Relaxed surfaces of KC (I41/acd)

Miller indices refer to the conventional cell with roughly a = 7.5 Å, c = 14.6 Å. A slab's termination, or an adsorbate's site, needn't be the most stable one. Unless it was free, the lattice is the bulk crystal's, which may come from another functional.

A (112) slab (24 C and 24 K atoms), relaxed in r2SCAN+rVV10:
48
Lattice="8.9894 0 0 0 10.6869 0 0 0 26.8107" pbc="T T F"
K 6.781 4.317 7.841
K 2.286 6.37 7.841
K 1.938 1.583 8.307
K 6.433 9.104 8.307
C 3.97 4.057 8.631
C 8.465 6.63 8.631
C 8.09 0.73 9.109
C 8.071 1.988 9.084
C 3.576 8.699 9.084
C 3.596 9.957 9.109
C 3.142 3.981 9.576
C 7.637 6.706 9.576
K 5.219 1.652 9.918
K 0.724 9.035 9.918
K 0.32 4.315 10.451
K 4.814 6.372 10.451
K 8.115 1.02 12.072
K 3.621 9.667 12.072
K 3.242 3.684 12.562
K 7.737 7.003 12.562
C 5.255 1.341 12.897
C 0.76 9.346 12.897
C 0.39 3.388 13.405
C 0.39 4.646 13.405
C 4.884 6.041 13.405
C 4.884 7.299 13.405
C 4.514 1.341 13.913
C 0.019 9.346 13.913
K 6.526 3.684 14.249
K 2.032 7.003 14.249
K 1.653 1.02 14.739
K 6.148 9.667 14.739
K 0.459 4.315 16.36
K 4.954 6.372 16.36
K 4.55 1.652 16.893
K 0.055 9.035 16.893
C 6.626 3.981 17.235
C 2.132 6.706 17.235
C 1.678 0.73 17.702
C 1.698 1.988 17.726
C 6.192 8.699 17.726
C 6.173 9.957 17.702
C 5.798 4.057 18.179
C 1.304 6.63 18.179
K 7.83 1.583 18.504
K 3.335 9.104 18.504
K 2.988 4.317 18.97
K 7.482 6.37 18.97

A (111) slab (40 C and 40 K atoms), relaxed in r2SCAN+rVV10:
80
Lattice="10.6869 0 0 -5.3435 15.4135 0 0 0 28.683" pbc="T T F"
K 3.82 11.282 7.649
K -1.65 11.107 8.264
C 6.319 12.445 8.451
C 0.741 12.801 8.662
C 1.931 13.159 8.86
K -1.394 14.636 8.985
K 6.301 7.287 9.157
C -3.692 13.067 9.311
C 3.841 8.912 9.372
K 4.42 14.453 9.518
K 1.498 7.04 9.643
C -2.071 8.81 10.021
C -0.813 8.791 10.032
K 4.323 3.137 10.439
K 1.549 10.593 10.413
C 3.916 8.603 10.59
C 6.614 4.849 10.763
K 6.261 10.505 10.752
K 9.039 2.961 10.905
C 0.702 4.609 11.309
C 1.959 4.58 11.283
K 1.13 14.14 11.475
C 4.108 0.529 11.71
K -1.686 6.429 11.68
C 6.667 4.379 11.929
K -3.582 13.935 12.063
K 4.265 6.21 12.237
C 10.019 0.301 12.259
C 8.77 0.407 12.369
K 1.647 2.071 12.798
K -1.08 9.856 12.789
C 4.052 0.23 12.931
C 1.332 11.718 13.152
K 3.699 9.559 13.408
K 6.408 1.876 13.467
C 6.048 11.382 13.607
C -3.388 11.484 13.683
K 3.751 13.214 13.918
K 0.987 5.438 14.14
C 1.34 11.106 14.249
C -1.34 7.384 14.434
K -0.987 13.051 14.543
K 6.936 5.276 14.765
C 3.388 7.006 15
C 4.639 7.107 15.076
K 9.622 1.199 15.216
K 6.988 8.93 15.275
C -1.332 6.771 15.531
C 1.292 2.845 15.752
K 3.697 1.005 15.885
K 1.08 8.633 15.894
C 7.26 2.669 16.315
C 6.011 2.775 16.424
K 6.422 12.279 16.446
K 3.582 4.555 16.62
C 4.02 14.11 16.754
C 1.235 2.547 16.973
K 1.686 12.06 17.003
K -1.13 4.349 17.208
C -1.959 13.909 17.4
C -0.702 13.88 17.374
K 6.992 0.114 17.778
K 4.426 7.984 17.931
C 4.073 13.641 17.92
C 6.771 9.886 18.093
K -4.323 15.352 18.244
K -1.549 7.896 18.27
C 0.813 9.699 18.651
C 2.071 9.679 18.662
K -1.498 11.449 19.04
K 6.267 4.037 19.165
C 6.846 9.578 19.311
C 3.692 5.422 19.373
K 4.386 11.203 19.526
K 1.394 3.854 19.698
C 8.756 5.331 19.823
C -0.741 5.688 20.021
C 4.368 6.044 20.232
K 1.65 7.382 20.419
K 6.867 7.207 21.034

A (102) slab (32 C and 32 K atoms), relaxed in r2SCAN+rVV10:
64
Lattice="7.5568 0 0 0 20.9152 0 0 0 24.0133" pbc="T T F"
K 3.546 6.921 7.738
K 0.232 17.379 7.738
C 2.208 4.353 7.997
C 1.57 14.811 7.997
K 3.165 1.391 8.053
K 7.161 1.353 8.121
C 2.351 9.59 8.093
K 0.613 11.848 8.053
K 4.174 11.81 8.121
C 1.427 20.047 8.093
K 0.018 6.251 8.378
C 1.415 8.815 8.417
K 3.76 16.708 8.378
C 2.364 19.273 8.417
C 1.347 3.599 8.519
C 2.431 14.057 8.519
C 5.174 1.511 10.247
C 5.226 6.759 10.215
C 6.161 11.968 10.247
C 6.109 17.217 10.215
K 3.765 4.158 10.409
K 0.014 14.616 10.409
K 3.413 9.091 10.749
K 7.16 9.074 10.674
K 0.366 19.548 10.749
K 4.176 19.532 10.674
C 6.036 0.974 10.99
C 6.053 6.21 10.988
C 5.3 11.431 10.99
C 5.282 16.668 10.988
K 7.497 3.573 11.074
K 3.838 14.03 11.074
K 3.719 1.424 12.939
K 0.06 11.882 12.939
C 2.257 4.023 13.023
C 1.504 9.244 13.026
C 1.521 14.481 13.023
C 2.275 19.702 13.026
K 0.397 6.38 13.339
K 4.144 6.364 13.265
K 3.381 16.838 13.339
K 7.191 16.821 13.265
K 7.543 0.839 13.604
K 3.792 11.296 13.604
C 1.396 3.486 13.766
C 2.331 8.695 13.798
C 2.382 13.944 13.766
C 1.448 19.153 13.798
C 5.126 1.398 15.494
C 6.209 11.855 15.494
C 6.142 6.639 15.596
K 7.538 9.204 15.636
C 5.193 17.097 15.596
K 3.797 19.661 15.636
K 3.383 3.644 15.892
C 5.206 5.865 15.92
K 0.395 14.102 15.892
C 6.129 16.323 15.92
C 5.987 0.644 16.016
K 6.944 3.606 15.96
C 5.349 11.101 16.016
K 4.391 14.064 15.96
K 4.011 8.533 16.275
K 7.325 18.991 16.275

A (213) slab (32 C and 32 K atoms), relaxed in r2SCAN+rVV10:
64
Lattice="8.9894 0 0 3.1763 16.5963 0 0 0 26.913" pbc="T T F"
K 9.687 3.776 8.121
C 1.286 0.753 8.527
C 2.354 1.393 8.702
K 6.252 15.318 8.786
K 5.139 7.042 8.895
C 6.778 4.751 9.137
C 7.044 3.524 9.171
K 9.952 9.579 9.234
K 7.652 0.796 9.37
K 4.112 3.481 9.548
C 2.315 5.934 9.472
K 5.316 11.388 9.721
C 2.327 7.135 9.848
C 7.175 9.194 10.024
K 8.45 6.528 10.56
C 2.585 11.613 10.669
C 6.346 8.929 10.931
K 9.61 13.918 10.938
C 6.685 13.535 11.19
K 1.837 0.847 11.533
C 10.804 11.412 11.643
C 6.77 14.682 11.702
K 3.508 8.898 11.84
K 6.822 3.438 11.998
C 11.08 16.129 12.069
K 7.962 10.933 12.335
K 3.878 13.75 12.342
K 2.327 5.375 12.403
C 8.025 0.701 12.519
C 3.935 2.9 12.603
K 5.128 0.294 13.21
C 8.493 5.505 13.391
C 3.133 2.593 13.522
K 6.498 7.804 13.703
C 7.691 5.198 14.31
C 3.601 7.397 14.394
K 9.3 2.722 14.51
K 10.924 10.944 14.571
K 6.84 13.761 14.578
C 3.722 8.565 14.844
K 4.804 4.659 14.915
K 11.294 15.796 15.073
C 8.033 10.011 15.21
C 3.999 13.282 15.27
K 9.789 7.251 15.38
C 8.117 11.158 15.723
K 5.192 10.776 15.975
C 8.457 15.765 15.982
C 3.228 13.081 16.244
K 3.176 1.57 16.353
C 7.627 15.5 16.889
C 0.31 0.963 17.065
K 9.487 13.305 17.192
C 9.312 2.163 17.441
K 7.515 4.616 17.365
K 3.974 7.302 17.543
C 4.582 4.573 17.742
K 4.85 15.115 17.679
C 4.848 3.346 17.776
K 6.487 1.055 18.018
K 8.551 9.376 18.127
C 9.272 6.704 18.211
C 10.34 7.344 18.386
K 1.939 4.321 18.792
